Relaxed structures: P-3m1 Mg3Nb6O11(0001) on P63/mmc MoTe2(0001)

2 cells of Mg3Nb6O11(0001) on 6 of MoTe2(0001), with [2-1-10] along [1-100]; the film is strained by +1.8% and +1.8% in the plane and −1.3% along its normal. The learned potential PET-MAD placed the film on the substrate, for up to three pairs of terminations. DFT then relaxed up to 6 Å on each side of the interface, with the rest of the substrate held and the rest of the film rigid, and the same atoms of each slab alone.

The interface (18 Mg, 24 Mo, 36 Nb, 66 O and 48 Te atoms), relaxed in r2SCAN+rVV10:
192
Lattice="0 6.1415 0 -10.6375 0 0 0 0 64" pbc="T T F"
Te -8.87 1.024 7.617
Te -5.324 1.024 7.617
Te -1.778 1.024 7.617
Te -7.097 4.094 7.617
Te -3.551 4.094 7.617
Te -0.005 4.094 7.617
Mo -7.099 2.048 9.406
Mo -3.553 2.048 9.406
Mo -0.007 2.048 9.406
Mo -8.871 5.119 9.406
Mo -5.326 5.119 9.406
Mo -1.78 5.119 9.406
Te -8.87 1.024 11.2
Te -5.325 1.024 11.2
Te -1.779 1.024 11.2
Te -7.098 4.094 11.2
Te -3.552 4.094 11.2
Te -0.006 4.094 11.2
Te -7.092 2.047 14.678
Te -3.546 2.047 14.678
Te 0 2.047 14.678
Te -8.865 5.118 14.678
Te -5.319 5.118 14.678
Te -1.773 5.118 14.678
Mo -8.865 1.024 16.473
Mo -5.319 1.024 16.473
Mo -1.773 1.024 16.473
Mo -7.092 4.094 16.473
Mo -3.546 4.094 16.473
Mo 0 4.094 16.473
Te -7.092 2.047 18.269
Te -3.546 2.047 18.269
Te 0 2.047 18.269
Te -8.865 5.118 18.269
Te -5.319 5.118 18.269
Te -1.773 5.118 18.269
Te -8.865 1.024 21.798
Te -5.319 1.024 21.798
Te -1.773 1.024 21.798
Te -7.092 4.094 21.798
Te -3.546 4.094 21.798
Te 0 4.094 21.798
Mo -7.092 2.047 23.593
Mo -3.546 2.047 23.593
Mo 0 2.047 23.593
Mo -8.865 5.118 23.593
Mo -5.319 5.118 23.593
Mo -1.773 5.118 23.593
Te -8.865 1.024 25.388
Te -5.319 1.024 25.388
Te -1.773 1.024 25.388
Te -7.092 4.094 25.388
Te -3.546 4.094 25.388
Te 0 4.094 25.388
Te -8.831 5.073 28.836
Te -5.322 5.074 28.841
Te -1.76 5.085 28.796
Te -10.61 2.02 28.884
Te -7.069 2.018 28.855
Te -3.537 2.025 28.875
Mo -8.8 0.936 30.649
Mo -5.33 0.944 30.645
Mo -1.764 0.92 30.63
Mo -10.629 4.147 30.64
Mo -3.526 4.138 30.644
Mo -7.078 4.064 30.677
Te -10.585 2.025 32.35
Te -3.55 2.042 32.382
Te -7.068 1.996 32.461
Te -8.845 5.083 32.48
Te -5.306 5.081 32.476
Te -1.766 5.07 32.473
Mg -1.619 1.165 34.548
Mg -5.14 1.171 35.296
Mg -10.513 4.243 35.379
O -3.229 1.147 35.742
O -0.829 2.58 35.74
O -0.798 5.919 35.742
O -6.054 2.752 35.861
O -8.678 4.227 35.888
O -6.069 5.74 35.867
O -8.71 1.168 36.077
O -3.378 4.236 36.08
Nb -7.743 2.814 36.999
Nb -5.295 4.241 36.982
Nb -7.752 5.659 36.996
Nb -10.579 1.171 37.082
Nb -2.463 2.601 37.082
Nb -2.456 5.869 37.084
O -6.941 1.165 38.212
O -9.621 2.708 38.197
O -4.275 2.686 38.198
O -1.595 4.235 38.172
O -9.621 5.768 38.196
O -4.273 5.782 38.199
Nb -3.275 1.162 39.313
Nb -0.804 2.584 39.309
Nb -6.13 2.816 39.293
Nb -8.58 4.234 39.302
Nb -6.133 5.652 39.291
Nb -0.8 5.886 39.309
O -5.168 1.161 40.459
O -10.487 4.232 40.459
O -10.613 1.167 40.581
O -2.456 2.597 40.587
O -7.772 2.8 40.589
O -5.294 4.237 40.581
O -7.775 5.668 40.587
O -2.453 5.87 40.589
Mg -8.724 1.165 41.268
Mg -3.406 4.236 41.268
Mg -1.627 1.165 41.849
Mg -6.945 4.235 41.849
Mg -5.171 1.159 42.432
Mg -10.49 4.23 42.432
O -3.278 1.16 43.109
O -0.803 2.594 43.114
O -6.117 2.801 43.11
O -8.597 4.231 43.109
O -6.121 5.665 43.114
O -0.798 5.872 43.11
O -8.726 1.166 43.241
O -3.407 4.237 43.241
Nb -0.008 1.159 44.398
Nb -2.449 2.585 44.392
Nb -7.755 2.817 44.393
Nb -5.327 4.23 44.398
Nb -7.768 5.656 44.392
Nb -2.436 5.888 44.393
O -6.942 1.162 45.521
O -9.601 2.692 45.526
O -4.289 2.7 45.525
O -1.623 4.233 45.521
O -9.608 5.771 45.525
O -4.282 5.763 45.526
Nb -3.247 1.163 46.648
Nb -0.819 2.583 46.649
Nb -8.566 4.234 46.648
Nb -6.138 5.654 46.649
Nb -6.128 2.811 46.653
Nb -0.809 5.882 46.653
O -5.168 1.161 47.806
O -10.487 4.232 47.806
O -10.613 1.167 47.928
O -2.456 2.597 47.934
O -7.772 2.8 47.935
O -5.294 4.237 47.928
O -7.775 5.668 47.934
O -2.453 5.87 47.935
Mg -8.724 1.165 48.614
Mg -3.406 4.236 48.614
Mg -1.627 1.165 49.195
Mg -6.945 4.235 49.195
Mg -5.171 1.159 49.779
Mg -10.49 4.23 49.779
O -3.278 1.16 50.455
O -0.803 2.594 50.461
O -6.117 2.801 50.456
O -8.597 4.231 50.455
O -6.121 5.665 50.461
O -0.798 5.872 50.456
O -8.726 1.166 50.587
O -3.407 4.237 50.587
Nb -7.764 2.831 51.731
Nb -5.325 4.232 51.724
Nb -7.763 5.634 51.732
Nb -0.013 1.162 51.759
Nb -2.427 2.562 51.752
Nb -2.428 5.902 51.751
O -9.55 2.61 52.941
O -4.244 2.79 52.932
O -1.728 4.234 52.932
O -4.245 5.677 52.934
O -9.552 5.857 52.94
O -7.069 1.163 52.953
Nb -6.125 2.823 53.971
Nb -8.592 4.234 53.974
Nb -6.123 5.649 53.974
Nb -3.25 1.165 54.103
Nb -0.825 2.577 54.111
Nb -0.826 5.9 54.107
Mg -8.668 1.166 54.622
Mg -3.449 4.234 54.559
O -5.2 1.167 54.957
O -10.469 4.238 54.984
O -10.517 1.167 55.178
O -2.509 2.666 55.183
O -2.514 5.803 55.181
O -7.761 2.814 55.294
O -5.314 4.235 55.287
O -7.759 5.658 55.291
Mg -6.942 4.237 56.42

The strained slab of P-3m1 Mg3Nb6O11(0001) alone (18 Mg, 36 Nb and 66 O atoms), relaxed in r2SCAN+rVV10:
120
Lattice="0 6.1415 0 -10.6375 0 0 0 0 35.84" pbc="T T F"
Mg -1.618 1.139 7.042
O -0.825 2.532 8.14
O -0.825 5.887 8.14
O -3.216 1.139 8.153
O -6.076 2.716 8.256
O -8.696 4.21 8.261
O -6.076 5.704 8.255
O -8.75 1.139 8.485
O -3.361 4.21 8.496
Mg -10.553 4.21 8.676
Mg -5.122 1.139 8.761
Nb -7.747 2.813 9.359
Nb -5.349 4.21 9.361
Nb -7.748 5.606 9.359
Nb -10.573 1.139 9.485
Nb -2.464 2.582 9.487
Nb -2.464 5.838 9.488
O -6.845 1.139 10.528
O -4.327 2.562 10.495
O -9.675 2.759 10.512
O -1.473 4.21 10.457
O -9.675 5.661 10.513
O -4.328 5.858 10.495
Nb -3.26 1.138 11.718
Nb -0.803 2.547 11.71
Nb -6.144 2.799 11.693
Nb -8.564 4.209 11.694
Nb -6.145 5.622 11.693
Nb -0.801 5.873 11.711
O -5.167 1.137 12.858
O -10.486 4.207 12.858
O -10.611 1.142 12.98
O -2.455 2.573 12.986
O -7.77 2.775 12.987
O -5.293 4.213 12.98
O -7.774 5.644 12.986
O -2.452 5.846 12.987
Mg -8.723 1.14 13.666
Mg -3.404 4.211 13.666
Mg -1.625 1.14 14.247
Mg -6.944 4.211 14.247
Mg -5.17 1.135 14.831
Mg -10.489 4.206 14.831
O -3.277 1.136 15.508
O -0.801 2.57 15.513
O -6.116 2.777 15.508
O -8.596 4.207 15.508
O -6.12 5.641 15.513
O -0.797 5.848 15.508
O -8.725 1.142 15.639
O -3.406 4.212 15.639
Nb -0.007 1.135 16.796
Nb -2.447 2.561 16.79
Nb -7.753 2.793 16.792
Nb -5.326 4.206 16.796
Nb -7.766 5.632 16.79
Nb -2.434 5.864 16.792
O -6.941 1.138 17.919
O -9.6 2.668 17.924
O -4.288 2.676 17.923
O -1.622 4.209 17.919
O -9.606 5.747 17.923
O -4.281 5.739 17.924
Nb -3.246 1.139 19.047
Nb -0.818 2.559 19.048
Nb -8.565 4.21 19.047
Nb -6.136 5.63 19.048
Nb -6.126 2.787 19.052
Nb -0.808 5.857 19.052
O -5.167 1.137 20.204
O -10.486 4.207 20.204
O -10.611 1.142 20.326
O -2.455 2.573 20.332
O -7.77 2.775 20.333
O -5.293 4.213 20.326
O -7.774 5.644 20.332
O -2.452 5.846 20.333
Mg -8.723 1.14 21.012
Mg -3.404 4.211 21.012
Mg -1.625 1.14 21.593
Mg -6.944 4.211 21.593
Mg -5.17 1.135 22.177
Mg -10.489 4.206 22.177
O -3.277 1.136 22.854
O -0.801 2.57 22.859
O -6.116 2.777 22.855
O -8.596 4.207 22.854
O -6.12 5.641 22.859
O -0.797 5.848 22.855
O -8.725 1.142 22.985
O -3.406 4.212 22.985
Nb -7.763 2.806 24.13
Nb -5.323 4.208 24.123
Nb -7.761 5.61 24.131
Nb -2.427 5.878 24.149
Nb -0.012 1.137 24.157
Nb -2.426 2.537 24.151
O -9.549 2.585 25.34
O -4.242 2.766 25.331
O -1.727 4.21 25.33
O -4.244 5.652 25.332
O -9.551 5.833 25.339
O -7.067 1.139 25.351
Nb -6.124 2.798 26.37
Nb -8.591 4.21 26.373
Nb -6.122 5.625 26.373
Nb -3.249 1.141 26.501
Nb -0.823 2.552 26.51
Nb -0.824 5.875 26.505
Mg -8.667 1.142 27.02
Mg -3.448 4.21 26.957
O -5.199 1.143 27.355
O -10.468 4.213 27.382
O -10.515 1.142 27.577
O -2.508 2.642 27.581
O -2.513 5.779 27.579
O -7.759 2.79 27.692
O -5.313 4.211 27.685
O -7.758 5.633 27.69
Mg -6.941 4.212 28.819
